Relaxed structures: amorphous Si53Al20P20B7 oxide

A learned potential made each cell by melting and quenching, and DFT then relaxed it at 0 K.

A cell of the glass, with its volume free (Al7B2O67P7Si18), relaxed in r2SCAN+rVV10:
101
Lattice="11.1212 0 0 0 11.1212 0 0 0 11.1212" pbc="T T T"
O 5.734 3.218 0.041
O 0.95 10.953 0.326
B 1.44 9.667 0.439
O 9.304 3.626 0.484
Si 4.776 4.432 0.469
O 2.732 6.828 0.481
Si 6.095 1.745 0.551
O 6.874 9.999 0.711
O 8.764 8.376 0.919
O 5.688 5.561 1.174
O 10.861 6.657 1.195
O 4.872 0.975 1.255
O 3.559 3.941 1.366
O 7.439 1.916 1.457
Al 1.419 7.111 1.533
O 8.092 5.922 1.567
Si 9.372 6.997 1.608
O 6.43 7.761 1.622
O 1.387 8.919 1.614
P 7.44 8.912 1.594
Si 8.776 2.763 1.765
B 6.622 6.309 1.81
O 1.2 2.238 1.872
O 9.917 1.568 1.986
Al 2.702 2.967 2.473
P 0.169 1.488 2.691
O 3.337 10.404 2.733
Si 4.354 0.542 2.77
O 0.518 0.057 3.019
O 8.666 3.751 3.016
O 7.804 9.405 2.973
O 1.928 6.531 3.112
Al 1.746 9.922 3.113
O 9.223 7.14 3.256
O 3.564 1.808 3.357
O 6.59 6.042 3.358
Al 8.354 5.398 3.469
O 5.689 0.227 3.572
O 2.1 4.12 3.657
O 11.088 2.231 4.01
P 2.531 5.497 4.035
O 4.07 5.63 4.005
Al 8.672 8.549 4.284
O 1.391 8.86 4.455
Si 5.471 6.194 4.564
O 5.158 7.775 4.948
O 10.133 9.187 4.894
Al 6.21 0.457 5.167
O 8.615 5.573 5.157
O 7.938 0.387 5.277
O 11.032 6.975 5.423
O 2.087 5.732 5.5
P 0.29 8.562 5.505
Si 0.077 2.518 5.605
O 11.023 4.161 5.6
O 7.468 8.34 5.566
O 6.103 5.482 5.831
O 5.549 1.793 6.04
Si 0.508 5.587 5.998
P 6.017 8.625 5.951
O 5.628 10.06 5.951
O 1.434 2.018 6.238
O 9.994 1.726 6.326
Si 7.634 5.16 6.324
Si 8.809 0.653 6.585
O 4.066 3.792 6.582
O 7.83 3.606 6.651
O 0.635 8.912 6.883
P 4.761 2.601 7.089
O 9.283 10.348 7.197
O 5.71 8.057 7.349
O 0.402 5.564 7.624
O 7.894 5.979 7.674
O 7.904 1.277 7.796
O 3.829 1.623 7.837
Al 2.114 1.882 7.819
Si 7.461 2.801 8.007
O 5.862 2.967 8.209
O 1.689 3.506 8.493
O 9.181 8.024 8.598
Si 9.329 9.641 8.633
O 1.488 0.641 8.848
P 0.949 4.75 8.822
Si 8.167 6.834 8.989
Si 5.434 8.101 8.977
O 8.334 3.435 9.216
O 4.004 7.438 9.264
O 1.806 5.801 9.505
O 8.038 10.098 9.494
O 10.595 10.128 9.453
O 6.736 7.342 9.591
O 5.465 9.613 9.563
O 10.863 4.365 9.687
Si 0.952 10.632 9.785
O 8.837 5.87 10.117
Si 9.277 4.307 10.165
O 4.206 5.08 10.219
Si 3.218 6.343 10.174
Si 6.688 10.447 10.22
O 6.44 0.892 10.327
O 1.781 9.23 10.29

A cell of the glass, with its volume free (Al7B2O67P7Si18), relaxed in r2SCAN+rVV10:
101
Lattice="11.7235 0 0 0 11.7235 0 0 0 11.7235" pbc="T T T"
O 3.628 0.754 0.064
O 3.422 5.427 0.114
P 1.991 5.265 0.267
O 1.057 1.034 0.513
O 5.874 11.22 0.582
O 10.282 4.964 0.688
P 6.551 9.877 0.849
O 1.303 6.512 0.988
O 1.481 4.023 1.093
Si 4.548 0.27 1.236
O 10.297 1.442 1.401
O 5.514 8.895 1.377
P 6.424 2.401 1.523
Si 0.11 1.06 1.78
O 7.687 1.541 1.949
O 6.377 3.755 2.032
O 3.064 8.328 1.989
O 0.455 8.724 2.047
O 7.591 10.143 1.994
O 5.226 1.489 2.066
O 3.85 10.847 2.116
Si 1.628 7.603 2.171
Si 10.098 4.806 2.332
Si 4.254 9.297 2.441
Si 9.186 1.888 2.516
O 0.134 11.32 2.456
Si 1.123 3.733 2.647
O 9.255 3.498 2.655
O 9.832 9.619 2.734
O 0.681 2.187 2.809
O 9.303 6.127 2.774
Si 11.467 9.859 2.932
O 11.566 4.693 2.98
P 8.394 9.609 3.243
O 2.461 4.09 3.419
O 7.927 8.187 3.484
O 1.577 6.963 3.637
O 6.775 5.844 3.791
O 9.5 1.099 3.855
Si 8.197 6.577 3.861
O 4.882 9.246 3.885
O 8.123 10.508 4.395
O 0.004 9.701 4.499
Si 3.006 4.238 4.935
O 4.549 4.7 4.851
Si 6.123 4.937 5.004
O 6.931 3.51 5.051
Al 8.729 0.325 5.182
Si 2.067 6.888 5.209
O 8.833 6.445 5.33
O 3.561 7.39 5.397
Al 4.056 9.024 5.391
O 2.546 9.957 5.364
O 2.028 5.342 5.641
O 2.742 2.871 5.691
Si 1.072 9.452 5.696
O 7.449 1.276 5.784
B 6.718 2.401 5.837
O 1.042 7.865 6.041
O 6.502 5.821 6.337
O 9.897 11.295 6.271
O 5.645 2.507 6.727
Si 8.045 6.165 6.758
O 5.065 9.379 6.797
O 0.442 10.355 6.952
Al 2.118 2.625 7.244
P 10.678 10.643 7.385
O 8.162 7.658 7.456
O 5.426 11.722 7.458
O 0.985 1.274 7.565
O 8.649 5.016 7.623
O 10.174 9.18 7.613
O 9.951 2.49 7.816
O 3.41 1.524 7.894
Si 5.038 1.552 7.854
P 4.78 10.371 7.903
O 3.27 10.537 8.04
Al 2.217 0.187 8.302
O 1.73 3.888 8.335
Al 11.191 1.585 8.525
P 8.949 8.521 8.485
O 10.737 11.517 8.612
Al 9.091 3.711 8.654
O 8.093 9.773 8.654
O 5.424 10.03 9.239
O 5.51 1.929 9.323
O 7.9 3 9.703
O 9.454 7.825 9.655
Si 1.291 3.546 9.837
Al 7.048 10.46 9.823
O 0.002 2.569 9.891
O 9.957 4.703 9.941
O 1.851 0.128 9.959
O 7.421 0.369 10.13
Si 6.895 1.886 10.187
O 2.449 2.677 10.602
O 1.142 4.995 10.683
Si 2.203 1.161 11.117
B 10.133 4.844 11.152
O 7.239 9.459 11.321
O 6.357 2.222 11.714

A cell of the glass, with its volume free (Al7B2O67P7Si18), relaxed in r2SCAN+rVV10:
101
Lattice="11.4591 0 0 0 11.4591 0 0 0 11.4591" pbc="T T T"
Si 6.264 0.939 0.009
O 9.419 5.438 0.154
O 5.445 11.197 0.631
O 5.706 3.971 0.908
Al 5.176 9.543 0.896
Si 1.832 5.504 1.066
Si 4.874 5.36 1.183
O 6.734 1.878 1.262
O 9.612 3.41 1.377
O 3.33 4.978 1.463
O 1.709 7.016 1.586
Al 0.72 8.413 1.597
O 6.684 8.97 1.586
B 6.2 3.024 1.708
O 0.698 4.526 1.753
O 4.103 9.123 2.258
O 1.693 9.783 2.264
Si 10.751 4.159 2.436
O 5.556 6.037 2.465
O 10.757 8.289 2.482
O 8.064 7.374 2.817
P 7.242 8.743 2.966
P 2.99 9.755 3.027
O 6.168 3.233 3.117
O 10.041 5.431 3.072
Al 9.801 7.112 3.17
O 8.057 9.938 3.407
O 3.491 11.181 3.404
O 11.022 2.995 3.5
Al 6.627 6.455 3.722
O 6.264 8.221 4.033
O 6.686 0.953 4.099
O 9.513 0.938 4.17
P 6 2.272 4.311
O 4.468 1.992 4.401
O 2.769 9.021 4.39
Al 8.134 11.416 4.379
Si 3.571 0.653 4.744
Si 10.131 2.32 4.665
O 7.257 5.435 4.937
O 9.653 7.671 4.853
O 2.028 0.98 5.021
O 8.977 3.368 5.107
O 0.56 8.161 5.535
O 6.447 3.035 5.558
Si 7.748 4.162 5.799
Si 2.083 8.733 5.837
O 11.194 2.106 5.886
O 4.341 11.345 5.933
P 10.527 8.101 5.964
O 7.992 10.936 6.016
Si 1.258 1.783 6.214
O 2.274 3.002 6.469
O 10.142 9.479 6.543
O 3.055 7.726 6.619
O 1.855 10.103 6.647
O 10.362 7.035 7.056
Si 8.675 10.072 7.131
O 8.058 4.415 7.336
O 1.204 0.813 7.541
O 3.068 5.263 7.483
O 7.801 8.752 7.533
Si 4.723 11.32 7.522
O 5.456 1.228 7.943
Si 2.553 3.769 7.882
Si 2.736 6.77 7.923
O 5.528 9.976 7.857
P 1.799 10.918 8.015
O 1.181 7.131 8.162
O 3.297 11.213 8.332
Si 11.102 7.039 8.519
O 8.899 10.962 8.48
O 1.149 3.821 8.604
Si 6.544 8.914 8.561
O 3.629 2.933 8.739
O 6.091 3.717 8.935
Si 5.149 2.456 9.026
Al 7.637 4.446 9.041
O 5.861 7.54 8.999
O 1.072 10.265 9.082
O 10.503 8.422 9.187
O 3.418 7.115 9.308
O 10.751 5.788 9.388
O 8.034 6.032 9.736
Al 0.468 4.593 9.948
O 7.16 9.601 9.905
Si 8.309 10.731 9.979
Si 4.735 7.373 10.196
O 5.291 1.735 10.465
O 8.369 3.472 10.475
O 7.687 0.532 10.731
O 10.837 3.485 10.736
B 8.87 6.348 10.705
P 10.255 8.719 10.689
O 9.582 10.096 10.834
O 1.62 5.357 10.946
O 4.585 8.74 10.982
O 9.2 7.676 11.114
O 5.046 6.175 11.24
P 9.523 3.884 11.363
O 0.096 8.696 11.412

A cell of the glass, with its volume free (Al7B2O67P7Si18), relaxed in r2SCAN+rVV10:
101
Lattice="11.2566 0 0 0 11.2566 0 0 0 11.2566" pbc="T T T"
B 1.499 4.583 0.302
O 4.794 6.08 0.375
O 2.16 8.71 0.521
O 8.811 9.344 0.504
O 4.227 1.749 0.853
O 9.079 6.102 0.964
O 1.578 3.442 1.087
O 1.656 5.659 1.141
O 6.976 1.543 1.219
Si 4.435 6.063 1.902
P 2.452 8.426 1.97
Al 5.459 1.476 2.064
Si 8.888 9.367 2.097
O 3.595 7.48 2.234
Si 2.079 4.367 2.387
P 9.017 6.42 2.43
O 3.687 4.759 2.468
O 2.868 9.788 2.546
O 8.482 7.845 2.637
O 1.192 7.892 2.643
O 10.346 9.704 2.746
O 7.829 10.347 2.701
O 5.705 6.326 2.895
O 5.379 11.176 2.9
O 10.389 6.36 3.076
O 8.101 5.471 3.236
O 5.591 2.606 3.36
O 2.053 2.931 3.398
O 1.387 5.257 3.613
Si 0.659 6.664 3.631
Si 6.62 10.645 3.708
O 10.111 0.662 4.041
O 3.156 0.807 4.009
Si 6.659 5.775 4.039
Si 2.606 10.519 4.002
O 0.992 10.577 3.995
P 10.704 10.598 4.015
O 6.257 9.163 4.374
P 2.611 2.178 4.558
Si 5.395 3.091 4.836
O 7.202 0.264 4.906
O 6.036 4.602 4.923
O 7.097 6.96 5.098
O 0.745 7.318 5.064
O 3.227 9.631 5.143
O 3.763 3.001 5.188
O 10.308 9.659 5.233
O 1.622 1.819 5.622
P 6.526 8.303 5.615
O 8.579 2.255 6.029
O 5.996 2.231 6.064
Si 7.299 1.271 6.166
O 5.211 8.042 6.296
O 10.794 3.73 6.472
O 7.54 8.913 6.547
Al 3.723 8.906 6.61
Al 1.057 7.033 6.724
Si 10.933 9.644 6.769
O 1.026 10.468 6.798
Si 9.822 2.541 7.008
Al 1.115 0.986 7.097
B 0.61 4.18 7.197
O 2.769 7.504 7.208
O 10.694 1.25 7.311
O 0.86 5.48 7.299
O 11.137 8.129 7.448
O 7.359 0.357 7.494
O 9.77 9.972 7.843
Al 8.024 10.071 7.805
O 1.46 3.292 7.889
O 4.003 10.088 7.876
O 2.475 0.814 8.185
O 9.143 3.129 8.396
O 3.292 5.156 8.501
Si 3.312 6.756 8.671
P 3.198 10.936 8.854
Si 2.393 3.929 9.106
O 4.752 7.271 9.093
Al 9.994 8.373 9.062
O 8.166 9.042 9.284
O 9.653 6.75 9.627
O 2.117 7.328 9.62
O 2.215 10.004 9.577
O 3.402 2.853 9.752
O 4.098 0.286 9.923
P 9.605 2.887 9.875
O 5.933 2.072 10.098
O 10.976 2.44 10.052
O 1.441 4.612 10.207
O 11.234 8.88 10.182
O 7.21 5.958 10.286
Si 1.534 8.68 10.255
O 8.577 1.863 10.414
Si 4.378 1.836 10.529
Si 8.76 5.798 10.533
Al 5.787 6.937 10.485
O 7.084 10.994 10.542
O 9.252 4.246 10.563
Si 7.51 9.459 10.746
Si 7.138 1.329 10.918
O 6.335 8.476 11.145
